Relaxed crystal structures

Cu2NiGeO4 (P2/m), relaxed in r2SCAN+U:
{"group": "P2/m", "cell": {"a": 5.165, "b": 2.937, "c": 6.013, "beta": 108.33}, "sites": [["Ni", "1a", 0, 0, 0], ["Ge", "1e", 0.5, 0.5, 0], ["Cu", "1g", 0.5, 0, 0.5], ["Cu", "1f", 0, 0.5, 0.5], ["O", "2m", 0.414, 0, 0.1759], ["O", "2n", 0.8671, 0.5, 0.1739]]}

Cu2NiSiO4 (P2/m), relaxed in r2SCAN+U:
{"group": "P2/m", "cell": {"a": 5.097, "b": 2.805, "c": 5.932, "beta": 108.45}, "sites": [["Ni", "1a", 0, 0, 0], ["Si", "1e", 0.5, 0.5, 0], ["Cu", "1g", 0.5, 0, 0.5], ["Cu", "1f", 0, 0.5, 0.5], ["O", "2m", 0.4227, 0, 0.1701], ["O", "2n", 0.8488, 0.5, 0.1704]]}
